Relaxed surfaces of HfTi5N5 (Cm)

Miller indices refer to the conventional cell with roughly a = 5.3 Å, b = 9.1 Å, c = 5.3 Å, beta = 109.5°. A slab's termination, or an adsorbate's site, needn't be the most stable one. Unless it was free, the lattice is the bulk crystal's, which may come from another functional.

A (131) slab (4 Hf, 20 N and 20 Ti atoms), relaxed in r2SCAN with the first 22 atoms held:
44
Lattice="6.7952 0 0 2.6664 8.0852 0 0 0 21.6295" pbc="T T F"
N 7.46 2.054 6.238
N 4.764 0.69 6.289
N 3.428 3.378 6.303
N 2.024 6.036 6.274
N 4.69 7.386 6.252
Ti 0.059 0.009 6.394
Ti 1.481 3.966 6.434
Hf 6.806 6.788 6.394
Ti 2.66 1.329 6.465
Ti 5.374 2.56 6.46
Ti 3.916 5.47 6.468
Ti 3.414 3.369 8.401
Ti 4.667 0.714 8.53
N 2.738 1.341 8.508
Hf 7.469 2.047 8.493
N 5.388 2.701 8.479
N 8.131 4.052 8.494
N 4.027 5.392 8.464
Ti 1.971 5.967 8.498
N 6.766 6.736 8.524
Ti 4.782 7.366 8.472
Ti 6.058 4.704 8.577
Ti 6.778 6.745 10.544
Ti 2.689 1.274 10.615
Ti 5.446 2.66 10.592
Ti 8.064 4.074 10.643
N 6.115 4.706 10.65
Hf 4.034 5.399 10.615
N 8.753 6.082 10.621
N 4.693 7.432 10.641
N 4.736 0.673 10.651
N 0.665 2.015 10.67
Ti 9.419 8.076 10.71
Ti 0.731 2.063 12.653
Ti 3.321 3.381 12.721
Ti 6.001 4.587 12.66
Ti 2.098 5.935 12.664
Ti 4.556 7.457 12.685
Hf 4.739 0.743 12.757
N 5.406 2.712 12.838
N 8.091 4.066 12.847
N 9.446 8.052 12.826
N 2.652 1.343 12.864
N 4.062 5.404 12.881

A (131) slab with F added as an adsorbate (1 F, 4 Hf, 20 N and 20 Ti atoms), relaxed in r2SCAN with the first 22 atoms held:
45
Lattice="6.7952 0 0 2.6664 8.0852 0 0 0 21.6295" pbc="T T F"
N 7.46 2.054 6.238
N 4.764 0.69 6.289
N 3.428 3.378 6.303
N 2.024 6.036 6.274
N 4.69 7.386 6.252
Ti 0.059 0.009 6.394
Ti 1.481 3.966 6.434
Hf 6.806 6.788 6.394
Ti 2.66 1.329 6.465
Ti 5.374 2.56 6.46
Ti 3.916 5.47 6.468
Ti 3.414 3.369 8.401
Ti 4.667 0.714 8.53
N 2.738 1.341 8.508
Hf 7.469 2.047 8.493
N 5.388 2.701 8.479
N 8.131 4.052 8.494
N 4.027 5.392 8.464
Ti 1.971 5.967 8.498
N 6.766 6.736 8.524
Ti 4.782 7.366 8.472
Ti 6.058 4.704 8.577
Ti 2.704 1.272 10.623
Ti 5.438 2.622 10.6
Ti 8.068 4.078 10.64
N 6.116 4.696 10.649
Hf 4.043 5.401 10.61
N 8.753 6.089 10.619
Ti 6.785 6.786 10.567
N 4.687 7.438 10.648
N 4.733 0.67 10.68
N 0.667 2.013 10.667
Ti 9.397 8.084 10.704
Ti 0.741 2.068 12.645
Ti 6.008 4.576 12.644
Ti 2.119 5.919 12.649
Ti 3.327 3.383 12.713
Ti 4.56 7.457 12.672
N 2.653 1.347 12.819
N 5.417 2.707 12.817
N 8.097 4.064 12.838
N 2.672 8.051 12.785
N 4.086 5.401 12.877
Hf 4.754 0.73 13.023
F 4.666 0.423 14.931

A (131) slab with F added as an adsorbate (1 F, 4 Hf, 20 N and 20 Ti atoms), relaxed in r2SCAN with the first 22 atoms held:
45
Lattice="6.7952 0 0 2.6664 8.0852 0 0 0 21.6295" pbc="T T F"
N 7.46 2.054 6.238
N 4.764 0.69 6.289
N 3.428 3.378 6.303
N 2.024 6.036 6.274
N 4.69 7.386 6.252
Ti 0.059 0.009 6.394
Ti 1.481 3.966 6.434
Hf 6.806 6.788 6.394
Ti 2.66 1.329 6.465
Ti 5.374 2.56 6.46
Ti 3.916 5.47 6.468
Ti 3.414 3.369 8.401
Ti 4.667 0.714 8.53
N 2.738 1.341 8.508
Hf 7.469 2.047 8.493
N 5.388 2.701 8.479
N 8.131 4.052 8.494
N 4.027 5.392 8.464
Ti 1.971 5.967 8.498
N 6.766 6.736 8.524
Ti 4.782 7.366 8.472
Ti 6.058 4.704 8.577
Ti 2.676 1.274 10.61
Ti 5.443 2.63 10.591
Ti 8.068 4.082 10.638
N 6.113 4.696 10.645
Hf 4.046 5.408 10.617
N 8.759 6.09 10.614
Ti 6.776 6.768 10.568
N 4.732 0.669 10.679
N 7.456 2.014 10.665
N 4.695 7.436 10.671
Ti 9.425 8.08 10.729
Ti 0.707 2.071 12.643
Ti 5.999 4.553 12.641
Ti 2.133 5.928 12.639
N 2.625 1.441 12.746
Ti 3.313 3.399 12.709
Hf 4.692 0.676 12.846
N 5.389 2.676 12.827
N 8.079 4.078 12.845
Ti 4.611 7.476 12.768
N 2.665 8.042 12.84
N 4.095 5.389 12.891
F 6.217 7.622 14.237
